Relaxed point defects in ErScS3 (Pnma)

Each is one defect in a periodic cell, named by the atoms that it adds and removes. Nearby atoms may have rearranged, and its site needn't be the most stable one. Unless it was free, the lattice is the bulk crystal's, which may come from another functional.

Sc in place of one S atom (Er16S47Sc17, charge -1), relaxed in r2SCAN:
80
Lattice="0 0 12.6725 -6.9513 -9.5108 6.3362 6.9513 -9.5108 6.3362" pbc="T T T"
Sc -0.206 -0.294 3.33
S 0.375 -2.544 4.241
S 2.198 -5.535 4.306
S -1.258 -5.563 5.239
Er 0.729 -7.301 5.969
Sc -3.404 -4.746 6.33
Sc 3.436 -4.784 6.375
Er -0.71 -2.246 6.668
S 3.144 -7.182 7.243
S -3.735 -7.124 7.27
S 1.234 -10.204 7.452
S 1.337 -3.878 7.464
S -5.623 -10.21 7.628
S 4.661 -10.321 8.396
S -2.136 -3.989 8.417
S -2.295 -10.141 8.453
S -0.101 -7.044 8.475
Er 2.714 -12.003 9.285
Er -4.182 -11.929 9.306
Sc -4.837 -8.236 9.27
Sc -0.027 -14.196 9.527
Sc -0.06 -9.419 9.486
Sc 0.163 -4.621 9.533
Er -2.364 -6.452 9.564
Er 4.173 -7.189 9.755
S 0.304 -11.812 10.475
S 0.452 -2.268 10.478
S 2.221 -14.823 10.581
S 2.255 -5.467 10.642
S 2.14 -8.77 10.662
S -1.446 -8.459 11.359
S -1.267 -14.866 11.626
S 5.594 -8.874 11.645
S -1.154 -5.149 11.654
S -3.107 -11.907 11.75
S 3.846 -11.882 11.76
Er 0.748 -16.487 12.374
Er 0.674 -7.033 12.397
Sc -3.499 -9.496 12.478
Sc 3.395 -9.501 12.709
Sc -3.529 -4.872 12.671
Er -0.746 -2.487 12.915
Er -0.714 -12.13 12.976
S 1.224 -10.324 13.734
S -5.703 -10.033 13.749
S -3.837 -7.195 13.657
S 3.068 -7.151 13.687
S 1.287 -4.083 13.814
S 1.331 -13.716 13.858
S -2.165 -10.274 14.542
S -2.203 -13.705 14.808
S 4.737 -10.14 14.781
S -2.24 -4.15 14.763
S -0.267 -16.827 14.923
S -0.367 -7.204 14.891
Er -4.111 -11.83 15.512
Er 2.763 -11.817 15.56
Sc -0.054 -9.607 15.779
Sc -0.016 -4.826 15.844
Sc 0.041 -14.427 15.91
Er -2.785 -7.074 16.112
Er 4.153 -7.213 16.167
S 0.364 -12.005 16.77
S 2.194 -8.961 16.896
S 2.159 -15.486 17.009
S -4.763 -8.704 16.998
S -1.302 -8.924 17.85
S -1.282 -15.096 17.931
S 3.795 -11.971 18.038
S -3.113 -11.922 18.037
S 5.689 -8.787 17.974
Er 0.639 -16.824 18.917
Sc -3.449 -14.298 19.035
Sc -3.501 -9.58 18.997
Sc 3.479 -9.607 18.991
Er -0.712 -11.871 19.271
S 1.25 -13.583 20.09
S -2.173 -13.509 21.044
S -0.404 -16.594 21.352
Sc 0.006 -18.955 22.221

Sc in place of one S atom (Er16S47Sc17, charge -3), relaxed in r2SCAN:
80
Lattice="0 0 12.6725 -6.9513 -9.5108 6.3362 6.9513 -9.5108 6.3362" pbc="T T T"
S 2.19 -5.552 4.317
S 0.362 -2.565 4.316
S -1.275 -5.634 5.237
Er 0.743 -7.341 5.983
Sc -3.4 -4.75 6.286
Sc -3.521 -9.527 6.43
Sc 3.435 -4.779 6.375
Er -0.706 -2.274 6.757
S 3.163 -7.193 7.235
S -3.757 -7.06 7.277
S 1.234 -10.228 7.483
S 1.328 -3.92 7.476
S -5.69 -10.271 7.662
S 4.65 -10.401 8.366
S -2.162 -4.086 8.434
S -0.067 -7.06 8.485
S -2.585 -9.728 8.798
Sc -4.926 -8.209 9.185
Er 2.708 -12.062 9.288
Er -4.236 -11.876 9.314
Sc -0.041 -14.177 9.47
Sc -0.051 -9.434 9.536
Sc 0.118 -4.676 9.544
Sc 6.672 -9.863 9.686
Er -2.325 -6.731 9.688
Er 4.167 -7.107 9.778
S 2.237 -14.801 10.51
S 0.314 -11.818 10.511
S 0.437 -2.277 10.461
S 2.174 -8.723 10.674
S 2.265 -5.406 10.675
S -1.279 -8.527 11.547
S -1.315 -14.873 11.553
S 5.585 -8.807 11.624
S -1.156 -5.203 11.671
S -3.128 -11.884 11.759
S 3.868 -11.868 11.788
Er 0.751 -16.409 12.344
Sc -3.489 -9.456 12.459
Er 0.754 -7.004 12.469
Sc -3.512 -4.851 12.626
Sc 3.423 -9.462 12.724
Er -0.756 -2.517 12.906
Er -0.73 -12.059 13.006
S 1.231 -10.278 13.724
S -5.692 -10.038 13.745
S -3.838 -7.171 13.655
S 3.135 -7.1 13.735
S 1.294 -13.722 13.768
S 1.283 -4.109 13.825
S -2.213 -10.225 14.595
S -2.227 -4.158 14.743
S -2.199 -13.684 14.789
S 4.76 -10.153 14.796
S -0.332 -16.842 14.862
S -0.368 -7.209 14.92
Er -4.143 -11.851 15.505
Er 2.789 -11.855 15.466
Sc -0.044 -9.618 15.798
Sc 0.07 -14.488 15.865
Sc -0.022 -4.83 15.867
Er -2.783 -7.126 16.116
Er 4.178 -7.238 16.25
S 0.403 -12.034 16.663
S 2.184 -15.473 16.945
S 2.189 -8.96 16.905
S -4.771 -8.686 17.046
S -1.258 -15.032 17.932
S -1.257 -9.042 17.95
S 3.804 -11.971 17.967
S -3.139 -11.864 18.041
S 5.709 -8.8 17.986
Er 0.661 -16.797 18.882
Sc 3.474 -9.633 18.985
Sc -3.413 -14.227 19.067
Er -0.64 -11.837 19.056
S 1.252 -13.581 20.028
S -2.114 -13.244 20.998
S -0.429 -16.581 21.304
Sc 0.035 -18.933 22.227

Sc in place of one S atom (Er16S47Sc17, charge +2, atomic moments summing to 0.8 μB), loosely relaxed in r2SCAN:
80
Lattice="0 0 12.6725 -6.9513 -9.5108 6.3362 6.9513 -9.5108 6.3362" pbc="T T T"
S 2.209 -5.457 4.28
S 0.36 -2.503 4.272
S -1.292 -5.544 5.22
Er 0.714 -7.212 5.942
Sc -3.472 -9.565 6.381
Sc 3.45 -4.776 6.366
Er -0.689 -2.317 6.727
S 3.149 -7.199 7.189
S -3.818 -7.088 7.192
S 1.18 -10.348 7.496
S 1.346 -3.928 7.47
S -5.688 -10.237 7.661
S 4.604 -10.394 8.355
S -2.157 -4.132 8.414
S -0.054 -7.088 8.489
S -2.624 -9.707 8.805
Sc -4.915 -8.207 9.166
Er 2.711 -12.087 9.276
Er -4.218 -11.907 9.348
Sc -0.079 -14.168 9.504
Sc 0.166 -4.686 9.509
Sc -0.036 -9.471 9.56
Er -2.324 -6.761 9.625
Sc 6.584 -9.861 9.653
Er 4.142 -7.044 9.718
S 0.426 -2.318 10.431
S 2.217 -14.857 10.532
S 0.334 -11.835 10.517
S 2.165 -8.698 10.647
S 2.282 -5.363 10.674
S -1.3 -14.891 11.576
S 5.597 -8.705 11.572
S -1.292 -8.545 11.552
S -1.149 -5.235 11.61
S -3.11 -11.87 11.789
S 3.87 -11.853 11.759
Er 0.676 -16.556 12.242
Er 0.747 -7.015 12.48
Sc 3.514 -14.211 12.597
Sc -3.439 -9.478 12.606
Sc -3.473 -4.876 12.641
Sc 3.439 -9.441 12.672
Er -0.765 -2.479 12.837
Er -0.688 -12.04 13.009
S 1.261 -10.255 13.735
S -5.71 -10.033 13.729
S -3.808 -7.187 13.658
S 3.155 -7.1 13.724
S 1.318 -13.702 13.783
S 1.275 -4.071 13.809
S -2.189 -10.246 14.646
S 4.767 -10.168 14.73
S -2.216 -4.158 14.701
S -2.19 -13.719 14.798
S -0.307 -16.824 14.86
S -0.341 -7.186 14.953
Er 2.821 -11.863 15.434
Er -4.105 -11.878 15.575
Sc 0.08 -14.446 15.848
Sc -0.018 -9.57 15.789
Sc -0.028 -4.801 15.836
Er -2.775 -7.15 16.13
Er 4.137 -7.226 16.264
S 0.41 -12.016 16.592
S 2.162 -8.919 16.935
S 2.185 -15.509 16.958
S -4.76 -8.79 17.018
S -1.257 -8.962 17.935
S -1.212 -14.925 17.956
S 3.751 -11.995 17.975
S 5.663 -8.893 17.981
S -3.107 -11.88 18.098
Er 0.646 -16.726 19.004
Er -0.576 -12.065 19.003
Sc 3.383 -9.647 18.997
Sc -3.423 -14.252 19.098
S 1.261 -13.745 20.063
S -2.121 -13.272 21.025
S -0.404 -16.594 21.439
Sc 0.004 -19.001 22.207

Sc in place of one S atom (Er16S47Sc17, charge +4, atomic moments summing to 0.6 μB), loosely relaxed in r2SCAN:
80
Lattice="0 0 12.6725 -6.9513 -9.5108 6.3362 6.9513 -9.5108 6.3362" pbc="T T T"
S 2.212 -5.427 4.274
S 0.378 -2.486 4.276
S -1.291 -5.528 5.223
Er 0.712 -7.195 5.936
Sc 3.448 -4.767 6.369
Er -0.684 -2.313 6.73
S 3.14 -7.197 7.169
S -3.835 -7.088 7.154
S 1.164 -10.366 7.51
S 1.351 -3.915 7.467
S -5.727 -10.274 7.634
S 4.579 -10.422 8.32
S -2.161 -4.149 8.418
S -0.07 -7.093 8.499
S -2.767 -9.606 8.93
Sc -5.058 -8.19 8.973
Er 2.717 -12.107 9.277
Er -4.228 -11.958 9.339
Sc -0.087 -14.129 9.518
Sc 0.18 -4.659 9.496
Sc 6.514 -9.904 9.636
Sc 0.007 -9.478 9.59
Er 4.119 -7.012 9.7
Er -2.276 -6.819 9.679
S 0.426 -2.319 10.422
S 2.228 -14.834 10.519
S 0.35 -11.825 10.528
S 2.172 -8.672 10.649
S 2.281 -5.331 10.67
S -1.306 -14.849 11.583
S 5.635 -8.668 11.554
S -1.265 -8.569 11.59
S -1.15 -5.264 11.585
S 3.889 -11.829 11.742
S -3.108 -11.845 11.794
Er 0.654 -16.543 12.149
Er 0.766 -7.005 12.506
Sc 3.52 -14.17 12.576
Sc -3.348 -9.511 12.738
Sc 3.46 -9.422 12.668
Sc -3.466 -4.882 12.658
Er -0.777 -2.486 12.817
Er -0.663 -12.052 13.01
S 1.276 -10.241 13.724
S -5.708 -9.98 13.68
S -3.812 -7.196 13.662
S 3.186 -7.09 13.727
S 1.338 -13.708 13.792
S 1.265 -4.084 13.797
S -2.164 -10.289 14.712
S 4.793 -10.153 14.712
S -2.215 -4.181 14.679
S -0.367 -16.831 14.773
S -2.182 -13.738 14.807
S -0.34 -7.191 14.968
Er 2.849 -11.845 15.412
Er -4.089 -11.922 15.623
Sc 0.07 -14.439 15.83
Sc 0.019 -9.566 15.795
Sc -0.024 -4.806 15.834
Sc -6.947 -9.506 15.885
Er -2.766 -7.138 16.145
Er 4.122 -7.216 16.288
S 0.437 -12.036 16.567
S 2.17 -15.698 16.947
S 2.162 -8.913 16.935
S -4.74 -8.806 17.014
S -1.208 -14.905 17.947
S 3.734 -12.022 17.972
S -1.249 -8.969 17.951
S 5.654 -8.907 17.974
S -3.107 -11.873 18.128
Er -0.552 -12.086 18.969
Sc 3.356 -9.659 18.986
Sc -3.455 -9.565 19.032
Er 0.581 -16.65 19.127
Sc -3.417 -14.253 19.108
S 1.256 -13.786 20.042
S -2.104 -13.235 21.011
S -0.379 -16.579 21.549

Sc in place of one S atom (Er16S47Sc17, charge -2, atomic moments summing to 0.7 μB), loosely relaxed in r2SCAN:
80
Lattice="0 0 12.6725 -6.9513 -9.5108 6.3362 6.9513 -9.5108 6.3362" pbc="T T T"
S 2.196 -5.54 4.315
S 0.353 -2.545 4.286
S -1.287 -5.622 5.228
Er 0.741 -7.316 5.979
Sc -3.415 -4.738 6.297
Sc -3.513 -9.528 6.415
Sc 3.44 -4.78 6.371
Er -0.703 -2.28 6.745
S 3.162 -7.192 7.245
S -3.77 -7.076 7.261
S 1.233 -10.25 7.491
S 1.334 -3.915 7.477
S -5.687 -10.252 7.609
S 4.649 -10.373 8.377
S -2.16 -4.096 8.426
S -0.064 -7.077 8.491
S -2.558 -9.761 8.765
Er 2.719 -12.051 9.292
Er -4.238 -11.869 9.303
Sc -4.914 -8.238 9.253
Sc -0.057 -14.184 9.473
Sc -0.061 -9.448 9.539
Sc 0.123 -4.69 9.532
Sc 6.703 -9.819 9.677
Er -2.335 -6.736 9.68
Er 4.163 -7.109 9.783
S 2.217 -14.819 10.537
S 0.318 -11.825 10.502
S 0.423 -2.292 10.46
S 2.171 -8.733 10.668
S 2.264 -5.402 10.676
S -1.305 -14.887 11.563
S 5.579 -8.794 11.625
S -1.257 -8.543 11.554
S -1.162 -5.219 11.656
S -3.129 -11.889 11.753
S 3.861 -11.865 11.786
Er 0.735 -16.456 12.357
Sc -3.486 -9.445 12.441
Er 0.756 -7.003 12.466
Sc -3.512 -4.85 12.628
Sc 3.421 -9.46 12.708
Er -0.754 -2.494 12.911
Er -0.736 -12.037 12.997
S -3.829 -7.167 13.642
S 1.252 -10.288 13.746
S -5.694 -10.04 13.733
S 3.138 -7.107 13.736
S 1.291 -13.706 13.77
S 1.278 -4.099 13.825
S -2.21 -10.22 14.606
S -2.22 -4.155 14.744
S -2.196 -13.676 14.781
S 4.747 -10.163 14.777
S -0.334 -16.824 14.87
S -0.353 -7.202 14.938
Er 2.799 -11.877 15.483
Er -4.138 -11.849 15.52
Sc -0.047 -9.602 15.792
Sc 0.07 -14.471 15.857
Sc -0.016 -4.817 15.87
Er -2.796 -7.118 16.093
Er 4.167 -7.241 16.249
S 0.397 -12.021 16.655
S 2.177 -15.429 16.95
S 2.184 -8.959 16.926
S -4.775 -8.704 17.035
S -1.252 -14.996 17.931
S -1.253 -9.028 17.946
S 3.796 -11.968 17.99
S 5.699 -8.819 17.974
S -3.133 -11.865 18.061
Er 0.671 -16.786 18.881
Sc 3.47 -9.632 19.003
Sc -3.423 -14.233 19.075
Er -0.628 -11.886 19.07
S 1.265 -13.59 20.057
S -2.114 -13.261 20.997
S -0.432 -16.587 21.324
Sc 0.027 -18.955 22.212
